Relaxed structures from a DFT study of these cases:
- MoO2Cl2 adsorbed on a full inhibitor layer of (dimethylamino)trimethylsilane (bound by SiMe3(NMe2) → SiC3H9* + C2H6N*; 0.8 per nm²) on bare amorphous HfO2
- the reaction [C2H6N]* + MoO2Cl2 → Cl* + [C2H6N]MoO2Cl at a full inhibitor layer of (dimethylamino)trimethylsilane (bound by SiMe3(NMe2) → SiC3H9* + C2H6N*; 0.8 per nm²) on bare amorphous HfO2
- the reaction MoO2Cl2 → MoO2Cl* + Cl* at a full inhibitor layer of (dimethylamino)trimethylsilane (bound by SiMe3(NMe2) → SiC3H9* + C2H6N*; 0.8 per nm²) on bare amorphous HfO2

They can include metastable forms and reference structures, such as a clean host or a free molecule. Learned potentials proposed many of the starting structures, and made any amorphous part.

A slab (C5Cl2H21Hf28MoNO61Si), relaxed in r2SCAN+rVV10 with the first 49 atoms held:
120
Lattice="11.0452 0 0 -0.3012 10.8186 0 0 0 27.5" pbc="T T F"
H 3.936 6.808 6
O 4.147 7.473 6.655
H 0.503 1.544 7.021
H 2.618 3.776 7.005
O 1.034 0.885 7.479
O 1.971 3.436 7.627
H 6.892 8.544 7.691
O 1.544 9.102 7.869
O 9.528 8.735 8.066
Hf 3.057 7.979 8.209
H 4.377 10.627 8.22
O 2.018 6.307 8.3
O 4.565 9.685 8.312
O 6.901 8.257 8.61
Hf -0.088 9.996 8.559
O 10.165 4.413 8.75
Hf 2.333 1.742 8.914
O 4.261 1.958 8.916
Hf 1.026 4.792 8.981
H 6.879 6.044 8.958
O 9.872 0.572 9.287
O 6.962 5.309 9.578
O 7.571 2.533 9.751
Hf 8.725 8.243 9.782
O 1.72 0.124 9.932
Hf 5.617 9.168 10.042
O 1.548 3.061 10.13
Hf 8.717 4.309 10.109
O 3.958 7.954 10.117
Hf 5.618 2.347 10.356
O 9.403 6.454 10.389
O 10.53 9.066 10.431
O 5.564 0.263 10.567
Hf 8.797 1.012 10.78
O 7.66 9.826 10.836
O 0.983 5.385 10.872
O 5.046 4.194 10.951
O 6.887 7.56 10.973
O 9.74 2.813 11.215
Hf 6.206 5.764 11.69
O 1.466 8.172 11.661
Hf 0.733 10.249 11.7
Hf -0.152 6.857 11.828
Hf 0.517 3.438 11.92
O 7.726 4.499 11.956
O 4.279 2.079 12.061
O 6.846 1.814 12.203
Hf 3.387 7.977 12.179
O 5.192 9.052 12.168
O 9.926 0.181 12.285
O 4.151 6.11 12.324
O 0.961 1.5 12.357
O 2.822 10.187 12.472
Hf 5.106 0.267 12.616
O 10.33 5.036 12.626
Hf 3.999 3.953 12.738
Hf 7.38 8.728 12.74
O 9.404 8.069 12.827
O 2.062 4.043 13.188
O 6.718 6.908 13.411
O 6.69 10.465 13.539
Hf 7.473 3.1 13.615
O 5.729 4.415 13.658
O 0.464 9.93 13.725
Hf 10.739 1.04 14.009
O 0.475 6.804 13.975
O -0.041 3.145 14.278
O 3.095 8.13 14.256
O 8.761 1.677 14.378
O 4.504 0.101 14.501
O 8.35 4.802 14.546
Hf 10.343 5.142 14.627
O 3.857 2.73 14.774
Hf 10.265 8.566 14.777
O 7.893 8.685 14.923
Hf 2.279 10.137 14.916
O 1.546 1.207 15.029
Hf 1.958 3.201 15.113
O 6.365 2.524 15.203
Hf 7.571 6.571 15.18
Hf 7.634 10.788 15.243
O 3.405 5.172 15.338
O 9.66 10.456 15.417
Hf 2.165 6.882 15.497
Hf 5.152 4.218 15.717
O 9.543 6.81 15.653
O 0.966 8.625 15.824
O 0.862 5.029 16.04
Hf 4.892 1.096 16.184
O 6.298 5.702 16.347
H 4.884 7.66 16.404
O 6.561 0.128 16.619
O 3.04 10.812 16.663
O 2.009 3.124 17.244
Cl 9.477 4.031 17.181
O 4.875 2.934 17.346
N 2.978 7.534 17.272
C 4.382 7.875 17.349
H 4.5 8.945 17.56
Mo 0.684 4.125 17.884
H 4.902 7.311 18.135
H 1.188 7.854 18.328
C 2.248 8.097 18.388
H 2.348 9.191 18.391
O 1.191 5.389 18.849
H 7.131 1.716 19.017
Si 5.017 3.004 19.025
H 7.45 3.451 19.078
H 3.59 5.052 19.145
H 5.317 5.424 19.204
H 2.892 1.754 19.347
H 2.636 7.706 19.337
H 4.277 0.672 19.41
Cl 0.05 2.638 19.506
C 6.794 2.661 19.451
C 4.55 4.724 19.548
C 3.92 1.665 19.703
H 6.933 2.599 20.533
H 4.499 4.803 20.636
H 3.911 1.694 20.795

A slab (C5Cl2H21Hf28MoNO61Si), relaxed in r2SCAN+rVV10 with the first 49 atoms held:
120
Lattice="11.0452 0 0 -0.3012 10.8186 0 0 0 27.5" pbc="T T F"
H 3.936 6.808 6
O 4.147 7.473 6.655
H 0.503 1.544 7.021
H 2.618 3.776 7.005
O 1.034 0.885 7.479
O 1.971 3.436 7.627
H 6.892 8.544 7.691
O 1.544 9.102 7.869
O 9.528 8.735 8.066
Hf 3.057 7.979 8.209
H 4.377 10.627 8.22
O 2.018 6.307 8.3
O 4.565 9.685 8.312
O 6.901 8.257 8.61
Hf -0.088 9.996 8.559
O 10.165 4.413 8.75
Hf 2.333 1.742 8.914
O 4.261 1.958 8.916
Hf 1.026 4.792 8.981
H 6.879 6.044 8.958
O 9.872 0.572 9.287
O 6.962 5.309 9.578
O 7.571 2.533 9.751
Hf 8.725 8.243 9.782
O 1.72 0.124 9.932
Hf 5.617 9.168 10.042
O 1.548 3.061 10.13
Hf 8.717 4.309 10.109
O 3.958 7.954 10.117
Hf 5.618 2.347 10.356
O 9.403 6.454 10.389
O 10.53 9.066 10.431
O 5.564 0.263 10.567
Hf 8.797 1.012 10.78
O 7.66 9.826 10.836
O 0.983 5.385 10.872
O 5.046 4.194 10.951
O 6.887 7.56 10.973
O 9.74 2.813 11.215
Hf 6.206 5.764 11.69
O 1.466 8.172 11.661
Hf 0.733 10.249 11.7
Hf -0.152 6.857 11.828
Hf 0.517 3.438 11.92
O 7.726 4.499 11.956
O 4.279 2.079 12.061
O 6.846 1.814 12.203
Hf 3.387 7.977 12.179
O 5.192 9.052 12.168
O 9.975 0.182 12.229
O 1.013 1.496 12.338
O 4.194 6.089 12.351
O 2.816 10.152 12.488
Hf 5.139 0.273 12.628
O 10.287 5.033 12.585
Hf 4.013 3.96 12.719
O 9.391 8.09 12.786
Hf 7.37 8.708 12.78
O 2.091 3.98 13.168
O 6.749 6.85 13.478
O 6.708 10.499 13.523
Hf 7.494 3.113 13.608
O 5.709 4.214 13.749
O 0.451 9.915 13.712
O 0.388 6.837 13.921
Hf 10.773 1.051 13.963
O -0.058 3.149 14.154
O 8.834 1.754 14.276
O 3.055 8.042 14.268
O 4.199 10.737 14.495
Hf 10.287 5.157 14.575
O 8.305 4.73 14.737
Hf 10.191 8.563 14.737
O 7.907 8.74 14.86
Hf 2.218 10.016 14.857
O 3.798 2.524 14.961
O 1.469 1.223 15.078
Hf 1.88 3.248 15.066
Hf 7.928 0.189 15.202
O 6.458 2.108 15.205
O 3.415 5 15.252
O 9.597 10.49 15.286
Hf 7.481 6.652 15.37
Hf 2.037 6.729 15.474
O 9.499 6.807 15.649
Hf 5.103 4.059 15.752
O 0.866 4.949 15.778
O 0.951 8.576 15.783
Hf 4.769 0.957 16.14
O 6.168 5.556 16.338
O 6.083 10.445 16.602
O 2.923 10.742 16.641
H 4.43 7.596 17.042
O 6.993 7.919 17.197
H 1.929 2.105 17.356
O 4.816 2.746 17.4
N 2.494 6.885 17.439
H 1.996 3.949 17.511
Cl 8.538 0.798 17.777
C 3.654 7.672 17.811
H 3.403 8.732 17.949
C 2.097 2.976 18.013
Mo 6.948 9.45 18.027
H 0.57 6.385 18.116
C 1.441 6.967 18.43
H 1.111 8.005 18.585
H 1.287 2.949 18.745
Si 3.819 2.859 18.75
H 4.105 7.316 18.747
H 4.144 5.272 19.007
H 3.767 0.421 19.199
O 5.732 9.434 19.176
Cl 8.792 8.997 19.334
H 1.779 6.571 19.399
C 4.258 4.405 19.662
C 4.034 1.32 19.761
H 5.293 4.377 20.01
H 5.063 1.215 20.112
H 3.611 4.555 20.529
H 3.389 1.354 20.643

A slab (C5Cl2H21Hf28MoNO61Si), relaxed in r2SCAN+rVV10 with the first 49 atoms held:
120
Lattice="11.0452 0 0 -0.3012 10.8186 0 0 0 27.5" pbc="T T F"
H 3.936 6.808 6
O 4.147 7.473 6.655
H 0.503 1.544 7.021
H 2.618 3.776 7.005
O 1.034 0.885 7.479
O 1.971 3.436 7.627
H 6.892 8.544 7.691
O 1.544 9.102 7.869
O 9.528 8.735 8.066
Hf 3.057 7.979 8.209
H 4.377 10.627 8.22
O 2.018 6.307 8.3
O 4.565 9.685 8.312
O 6.901 8.257 8.61
Hf -0.088 9.996 8.559
O 10.165 4.413 8.75
Hf 2.333 1.742 8.914
O 4.261 1.958 8.916
Hf 1.026 4.792 8.981
H 6.879 6.044 8.958
O 9.872 0.572 9.287
O 6.962 5.309 9.578
O 7.571 2.533 9.751
Hf 8.725 8.243 9.782
O 1.72 0.124 9.932
Hf 5.617 9.168 10.042
O 1.548 3.061 10.13
Hf 8.717 4.309 10.109
O 3.958 7.954 10.117
Hf 5.618 2.347 10.356
O 9.403 6.454 10.389
O 10.53 9.066 10.431
O 5.564 0.263 10.567
Hf 8.797 1.012 10.78
O 7.66 9.826 10.836
O 0.983 5.385 10.872
O 5.046 4.194 10.951
O 6.887 7.56 10.973
O 9.74 2.813 11.215
Hf 6.206 5.764 11.69
O 1.466 8.172 11.661
Hf 0.733 10.249 11.7
Hf -0.152 6.857 11.828
Hf 0.517 3.438 11.92
O 7.726 4.499 11.956
O 4.279 2.079 12.061
O 6.846 1.814 12.203
Hf 3.387 7.977 12.179
O 5.192 9.052 12.168
O 9.97 0.181 12.234
O 1.009 1.496 12.337
O 4.189 6.092 12.345
O 2.816 10.158 12.491
Hf 5.137 0.273 12.627
O 10.286 5.036 12.586
Hf 4.011 3.959 12.724
O 9.394 8.088 12.788
Hf 7.372 8.711 12.776
O 2.085 3.984 13.164
O 6.753 6.857 13.477
O 6.709 10.5 13.53
Hf 7.492 3.111 13.612
O 5.718 4.241 13.727
O 0.455 9.916 13.71
O 0.398 6.834 13.923
Hf 10.77 1.052 13.964
O -0.067 3.147 14.151
O 8.821 1.737 14.298
O 3.061 8.048 14.266
O 4.207 10.743 14.497
Hf 10.286 5.157 14.574
O 8.302 4.737 14.74
Hf 10.207 8.557 14.738
O 3.798 2.538 14.926
O 7.912 8.745 14.859
Hf 2.223 10.021 14.854
O 1.468 1.225 15.074
Hf 1.881 3.249 15.059
Hf 7.948 0.147 15.213
O 6.435 2.184 15.218
O 3.419 5.003 15.232
O 9.616 10.479 15.293
Hf 7.482 6.655 15.367
Hf 2.043 6.719 15.463
O 9.504 6.811 15.649
Hf 5.12 4.064 15.736
O 0.866 4.947 15.771
O 0.964 8.578 15.782
Hf 4.768 0.975 16.134
O 6.159 5.579 16.336
O 6.086 10.483 16.605
O 2.924 10.761 16.637
H 4.339 7.681 17.029
O 7.012 7.957 17.209
H 1.906 2.093 17.357
O 4.79 2.765 17.387
N 2.457 6.839 17.443
H 1.961 3.94 17.49
Cl 8.577 0.735 17.795
C 3.57 7.692 17.813
C 2.07 2.972 18.003
H 3.256 8.732 17.973
H 0.575 6.221 18.132
Mo 6.888 9.465 18.066
C 1.407 6.861 18.439
H 1.012 7.878 18.589
Si 3.795 2.888 18.737
H 1.262 2.953 18.738
H 4.06 7.348 18.734
H 4.065 5.306 18.938
O 5.58 9.435 19.109
H 3.755 0.458 19.225
H 1.773 6.498 19.41
C 4.22 4.46 19.612
Cl 8.582 9.026 19.562
C 4.027 1.366 19.77
H 5.262 4.466 19.937
H 5.059 1.267 20.113
H 3.589 4.615 20.491
H 3.39 1.413 20.658

A slab (C5Cl2H21Hf28MoNO61Si), relaxed in r2SCAN+rVV10 with the first 49 atoms held:
120
Lattice="11.0452 0 0 -0.3012 10.8186 0 0 0 27.5" pbc="T T F"
H 3.936 6.808 6
O 4.147 7.473 6.655
H 0.503 1.544 7.021
H 2.618 3.776 7.005
O 1.034 0.885 7.479
O 1.971 3.436 7.627
H 6.892 8.544 7.691
O 1.544 9.102 7.869
O 9.528 8.735 8.066
Hf 3.057 7.979 8.209
H 4.377 10.627 8.22
O 2.018 6.307 8.3
O 4.565 9.685 8.312
O 6.901 8.257 8.61
Hf -0.088 9.996 8.559
O 10.165 4.413 8.75
Hf 2.333 1.742 8.914
O 4.261 1.958 8.916
Hf 1.026 4.792 8.981
H 6.879 6.044 8.958
O 9.872 0.572 9.287
O 6.962 5.309 9.578
O 7.571 2.533 9.751
Hf 8.725 8.243 9.782
O 1.72 0.124 9.932
Hf 5.617 9.168 10.042
O 1.548 3.061 10.13
Hf 8.717 4.309 10.109
O 3.958 7.954 10.117
Hf 5.618 2.347 10.356
O 9.403 6.454 10.389
O 10.53 9.066 10.431
O 5.564 0.263 10.567
Hf 8.797 1.012 10.78
O 7.66 9.826 10.836
O 0.983 5.385 10.872
O 5.046 4.194 10.951
O 6.887 7.56 10.973
O 9.74 2.813 11.215
Hf 6.206 5.764 11.69
O 1.466 8.172 11.661
Hf 0.733 10.249 11.7
Hf -0.152 6.857 11.828
Hf 0.517 3.438 11.92
O 7.726 4.499 11.956
O 4.279 2.079 12.061
O 6.846 1.814 12.203
Hf 3.387 7.977 12.179
O 5.192 9.052 12.168
O 9.892 0.161 12.299
O 4.15 6.124 12.323
O 0.951 1.484 12.388
O 2.807 10.174 12.485
Hf 5.207 0.296 12.624
O 10.331 5.063 12.63
O 9.425 8.053 12.69
Hf 7.353 8.743 12.746
Hf 3.996 3.951 12.756
O 2.027 4.018 13.176
O 6.751 6.921 13.491
O 5.747 4.386 13.622
Hf 7.48 3.101 13.691
O 0.45 9.91 13.71
O 6.62 10.425 13.699
Hf 10.66 1.026 13.999
O 0.466 6.892 13.995
O 10.887 3.106 14.156
O 2.949 8.181 14.311
O 4.412 0.281 14.423
O 8.687 1.552 14.472
Hf 10.315 5.149 14.608
Hf 10.203 8.5 14.607
O 8.35 4.726 14.74
O 8.12 8.742 14.685
O 3.738 2.783 14.769
Hf 2.315 10.157 14.776
Hf 1.812 3.195 15.032
O 1.386 1.212 15.149
O 3.523 5.277 15.064
O 6.301 2.579 15.239
Hf 2.169 6.651 15.436
Hf 7.537 6.684 15.367
O 9.758 10.383 15.51
Hf 7.62 10.68 15.468
O 9.567 6.804 15.628
Hf 5.138 4.225 15.7
O 0.929 4.908 15.777
O 0.743 8.989 16.06
Hf 4.786 1.147 16.174
O 6.247 5.642 16.375
O 6.407 0.221 16.613
O 3.021 10.73 16.569
H 4.481 7.691 16.664
Cl 7.214 8.364 17.233
O 4.571 2.988 17.305
N 2.597 7.029 17.352
Mo -0.245 10.079 17.354
H 1.743 2.32 17.517
C 3.88 7.682 17.579
Cl 9.346 0.937 17.747
H 1.78 4.123 17.804
H 3.745 8.725 17.887
C 1.962 3.133 18.232
O 1.192 0.077 18.298
H 0.728 6.702 18.257
H 4.485 7.164 18.333
O 10.135 8.878 18.317
C 1.722 7.088 18.5
Si 3.741 2.97 18.773
H 1.602 8.118 18.858
H 3.656 0.507 19.005
H 1.226 2.985 19.025
H 4.186 5.344 19.237
H 2.122 6.497 19.336
C 4.096 1.333 19.569
H 5.172 1.163 19.674
C 4.321 4.408 19.782
H 5.382 4.311 20.024
H 3.659 1.3 20.57
H 3.768 4.485 20.72

A slab (C5H21Hf28NO59Si), relaxed in r2SCAN+rVV10 with the first 49 atoms held:
115
Lattice="11.0452 0 0 -0.3012 10.8186 0 0 0 27.5" pbc="T T F"
H 3.936 6.808 6
O 4.147 7.473 6.655
H 0.503 1.544 7.021
H 2.618 3.776 7.005
O 1.034 0.885 7.479
O 1.971 3.436 7.627
H 6.892 8.544 7.691
O 1.544 9.102 7.869
O 9.528 8.735 8.066
Hf 3.057 7.979 8.209
H 4.377 10.627 8.22
O 2.018 6.307 8.3
O 4.565 9.685 8.312
O 6.901 8.257 8.61
Hf -0.088 9.996 8.559
O 10.165 4.413 8.75
Hf 2.333 1.742 8.914
O 4.261 1.958 8.916
Hf 1.026 4.792 8.981
H 6.879 6.044 8.958
O 9.872 0.572 9.287
O 6.962 5.309 9.578
O 7.571 2.533 9.751
Hf 8.725 8.243 9.782
O 1.72 0.124 9.932
Hf 5.617 9.168 10.042
O 1.548 3.061 10.13
Hf 8.717 4.309 10.109
O 3.958 7.954 10.117
Hf 5.618 2.347 10.356
O 9.403 6.454 10.389
O 10.53 9.066 10.431
O 5.564 0.263 10.567
Hf 8.797 1.012 10.78
O 7.66 9.826 10.836
O 0.983 5.385 10.872
O 5.046 4.194 10.951
O 6.887 7.56 10.973
O 9.74 2.813 11.215
Hf 6.206 5.764 11.69
O 1.466 8.172 11.661
Hf 0.733 10.249 11.7
Hf -0.152 6.857 11.828
Hf 0.517 3.438 11.92
O 7.726 4.499 11.956
O 4.279 2.079 12.061
O 6.846 1.814 12.203
Hf 3.387 7.977 12.179
O 5.192 9.052 12.168
O 9.928 0.183 12.284
O 4.165 6.113 12.324
O 0.971 1.494 12.359
O 2.822 10.188 12.477
Hf 5.11 0.265 12.611
O 10.319 5.046 12.606
Hf 7.389 8.717 12.74
Hf 4.018 3.954 12.756
O 9.401 8.085 12.828
O 2.062 4.028 13.159
O 6.762 6.879 13.412
O 6.699 10.452 13.544
Hf 7.487 3.101 13.628
O 5.765 4.406 13.654
O 0.471 9.946 13.733
O 0.456 6.86 13.929
Hf 10.735 1.04 14.011
O -0.072 3.141 14.195
O 3.094 8.129 14.269
O 8.745 1.655 14.405
O 4.513 0.085 14.498
Hf 10.4 5.179 14.594
O 3.831 2.741 14.75
O 8.4 4.73 14.673
Hf 10.287 8.561 14.786
O 7.902 8.657 14.941
Hf 2.273 10.124 14.909
Hf 1.907 3.271 15.038
O 1.503 1.251 15.079
O 6.353 2.557 15.248
O 3.469 5.18 15.166
Hf 7.592 6.548 15.19
Hf 7.643 10.751 15.252
O 9.67 10.444 15.428
Hf 2.157 6.806 15.487
Hf 5.15 4.236 15.699
O 9.574 6.792 15.675
O 0.963 4.977 15.813
O 1 8.627 15.821
Hf 4.9 1.101 16.149
O 6.262 5.75 16.342
O 6.567 0.139 16.615
O 3.328 0.03 16.658
H 4.766 7.75 16.787
O 4.646 2.95 17.309
H 1.843 1.992 17.443
N 2.837 7.154 17.376
H 1.67 3.808 17.596
C 4.097 7.827 17.647
H 3.939 8.892 17.859
C 1.953 2.872 18.095
H 0.915 6.91 18.2
C 1.865 7.409 18.421
H 4.624 7.38 18.503
H 1.659 8.485 18.524
Si 3.717 2.976 18.704
H 1.221 2.744 18.896
H 3.773 5.403 18.887
H 3.916 0.559 19.182
H 2.214 7.033 19.393
C 4.041 4.583 19.561
C 4.17 1.482 19.711
H 5.094 4.69 19.831
H 5.236 1.467 19.948
H 3.445 4.689 20.47
H 3.621 1.476 20.656

A slab (C5Cl2H21Hf28MoNO61Si), relaxed in r2SCAN+rVV10 with the first 49 atoms held:
120
Lattice="11.0452 0 0 -0.3012 10.8186 0 0 0 27.5" pbc="T T F"
H 3.936 6.808 6
O 4.147 7.473 6.655
H 0.503 1.544 7.021
H 2.618 3.776 7.005
O 1.034 0.885 7.479
O 1.971 3.436 7.627
H 6.892 8.544 7.691
O 1.544 9.102 7.869
O 9.528 8.735 8.066
Hf 3.057 7.979 8.209
H 4.377 10.627 8.22
O 2.018 6.307 8.3
O 4.565 9.685 8.312
O 6.901 8.257 8.61
Hf -0.088 9.996 8.559
O 10.165 4.413 8.75
Hf 2.333 1.742 8.914
O 4.261 1.958 8.916
Hf 1.026 4.792 8.981
H 6.879 6.044 8.958
O 9.872 0.572 9.287
O 6.962 5.309 9.578
O 7.571 2.533 9.751
Hf 8.725 8.243 9.782
O 1.72 0.124 9.932
Hf 5.617 9.168 10.042
O 1.548 3.061 10.13
Hf 8.717 4.309 10.109
O 3.958 7.954 10.117
Hf 5.618 2.347 10.356
O 9.403 6.454 10.389
O 10.53 9.066 10.431
O 5.564 0.263 10.567
Hf 8.797 1.012 10.78
O 7.66 9.826 10.836
O 0.983 5.385 10.872
O 5.046 4.194 10.951
O 6.887 7.56 10.973
O 9.74 2.813 11.215
Hf 6.206 5.764 11.69
O 1.466 8.172 11.661
Hf 0.733 10.249 11.7
Hf -0.152 6.857 11.828
Hf 0.517 3.438 11.92
O 7.726 4.499 11.956
O 4.279 2.079 12.061
O 6.846 1.814 12.203
Hf 3.387 7.977 12.179
O 5.192 9.052 12.168
O 9.905 0.157 12.279
O 4.157 6.114 12.311
O 0.967 1.476 12.364
O 2.809 10.19 12.487
Hf 5.15 0.274 12.603
O 10.34 5.067 12.612
Hf 7.399 8.7 12.741
Hf 4.053 3.973 12.768
O 9.422 8.051 12.85
O 2.089 4.002 13.154
O 6.756 6.88 13.409
O 6.696 10.419 13.556
Hf 7.423 3.11 13.685
O 5.742 4.435 13.701
O 0.445 9.909 13.717
Hf 10.671 1.006 13.988
O 0.54 6.831 13.991
O 10.913 3.094 14.098
O 3.024 8.165 14.274
O 8.697 1.623 14.427
O 4.483 0.215 14.452
O 8.444 4.686 14.646
Hf 10.431 5.139 14.591
Hf 10.297 8.553 14.811
Hf 2.282 10.147 14.838
O 3.793 2.881 14.919
O 7.929 8.622 14.944
Hf 1.834 3.143 14.966
O 1.419 1.188 15.091
Hf 7.636 6.49 15.16
O 6.308 2.616 15.294
O 3.584 5.52 15.281
Hf 7.65 10.707 15.261
O 9.674 10.423 15.439
Hf 2.088 6.845 15.547
O 1.02 4.812 15.727
O 9.61 6.751 15.653
O 1.012 8.673 15.862
Hf 5.044 4.313 15.957
H 4.631 8.932 16.033
Hf 4.934 1.128 16.17
O 6.43 5.663 16.396
O 3.336 0.046 16.593
O 6.577 0.112 16.602
H 5.274 7.405 16.64
C 4.707 8.292 16.91
N 3.367 7.866 17.356
O 4.824 2.773 17.464
H 5.238 8.822 17.702
O 4.071 5.136 17.849
Cl 1.099 6.33 18.032
H 1.733 9.09 17.962
C 2.72 8.796 18.309
H 3.352 9.652 18.5
Mo 3.533 6.46 18.831
H 5.12 0.067 18.966
H 2.502 1.586 19.047
Si 4.733 2.562 19.131
H 2.366 3.342 19.226
H 6.608 0.934 19.308
H 6.272 4.508 19.326
H 2.534 8.319 19.31
C 5.535 0.917 19.511
O 4.896 7.19 19.496
C 2.924 2.462 19.551
C 5.728 3.866 20.023
H 5.399 0.705 20.576
H 2.757 2.347 20.624
H 6.465 3.386 20.671
H 5.114 4.511 20.654
Cl 2.532 5.842 20.822

A slab (C3ClH15Hf28O59Si), relaxed in r2SCAN+rVV10 with the first 49 atoms held:
107
Lattice="11.0452 0 0 -0.3012 10.8186 0 0 0 27.5" pbc="T T F"
H 3.936 6.808 6
O 4.147 7.473 6.655
H 0.503 1.544 7.021
H 2.618 3.776 7.005
O 1.034 0.885 7.479
O 1.971 3.436 7.627
H 6.892 8.544 7.691
O 1.544 9.102 7.869
O 9.528 8.735 8.066
Hf 3.057 7.979 8.209
H 4.377 10.627 8.22
O 2.018 6.307 8.3
O 4.565 9.685 8.312
O 6.901 8.257 8.61
Hf -0.088 9.996 8.559
O 10.165 4.413 8.75
Hf 2.333 1.742 8.914
O 4.261 1.958 8.916
Hf 1.026 4.792 8.981
H 6.879 6.044 8.958
O 9.872 0.572 9.287
O 6.962 5.309 9.578
O 7.571 2.533 9.751
Hf 8.725 8.243 9.782
O 1.72 0.124 9.932
Hf 5.617 9.168 10.042
O 1.548 3.061 10.13
Hf 8.717 4.309 10.109
O 3.958 7.954 10.117
Hf 5.618 2.347 10.356
O 9.403 6.454 10.389
O 10.53 9.066 10.431
O 5.564 0.263 10.567
Hf 8.797 1.012 10.78
O 7.66 9.826 10.836
O 0.983 5.385 10.872
O 5.046 4.194 10.951
O 6.887 7.56 10.973
O 9.74 2.813 11.215
Hf 6.206 5.764 11.69
O 1.466 8.172 11.661
Hf 0.733 10.249 11.7
Hf -0.152 6.857 11.828
Hf 0.517 3.438 11.92
O 7.726 4.499 11.956
O 4.279 2.079 12.061
O 6.846 1.814 12.203
Hf 3.387 7.977 12.179
O 5.192 9.052 12.168
O 9.924 0.177 12.288
O 4.16 6.112 12.318
O 0.967 1.491 12.358
O 2.825 10.189 12.472
Hf 5.108 0.265 12.611
O 10.317 5.051 12.606
Hf 7.392 8.722 12.74
Hf 4.016 3.955 12.754
O 9.417 8.08 12.841
O 2.059 4.019 13.156
O 6.766 6.885 13.41
O 6.696 10.449 13.547
Hf 7.473 3.104 13.636
O 5.754 4.42 13.653
O 0.476 9.94 13.741
O 0.49 6.841 13.934
Hf 10.732 1.039 14.012
O -0.082 3.137 14.19
O 3.08 8.121 14.261
O 8.738 1.655 14.41
O 4.514 0.101 14.5
Hf 10.381 5.163 14.592
O 8.386 4.73 14.68
O 3.827 2.749 14.764
Hf 10.287 8.569 14.793
O 7.911 8.662 14.938
Hf 2.284 10.14 14.921
Hf 1.903 3.276 15.041
O 1.499 1.254 15.082
O 3.43 5.187 15.153
Hf 7.585 6.558 15.192
O 6.341 2.589 15.252
Hf 7.643 10.753 15.255
Hf 2.1 6.805 15.436
O 9.676 10.443 15.433
Hf 5.129 4.264 15.713
O 9.578 6.793 15.656
O 0.946 4.973 15.799
O 1.024 8.601 15.834
Hf 4.898 1.125 16.156
O 6.243 5.777 16.334
O 3.327 0.045 16.648
O 6.572 0.174 16.608
O 4.665 2.976 17.32
H 1.861 2.156 17.483
H 1.817 3.974 17.705
Cl 2.948 7.012 17.67
C 2.023 3.003 18.172
Si 3.797 2.931 18.761
H 3.79 0.456 19.026
H 1.276 2.885 18.959
H 4.219 5.312 19.286
C 4.169 1.311 19.592
H 5.245 1.181 19.745
C 4.306 4.363 19.817
H 5.344 4.24 20.138
H 3.7 1.285 20.58
H 3.685 4.424 20.714

A molecule (C2ClH6MoNO2), relaxed in r2SCAN+rVV10:
13
C2ClH6MoNO2
C -0.271 -0.769 -1.298
N -0.092 0.033 -0.099
C -0.818 1.292 -0.117
H 0.247 -1.721 -1.203
H 0.126 -0.236 -2.168
H -1.336 -0.96 -1.467
H -0.694 1.82 0.826
H -1.885 1.109 -0.284
H -0.446 1.927 -0.927
Mo 0.938 -0.555 1.402
O 0.888 -2.247 1.434
O 0.263 0.132 2.795
Cl 3.082 0.175 1.106
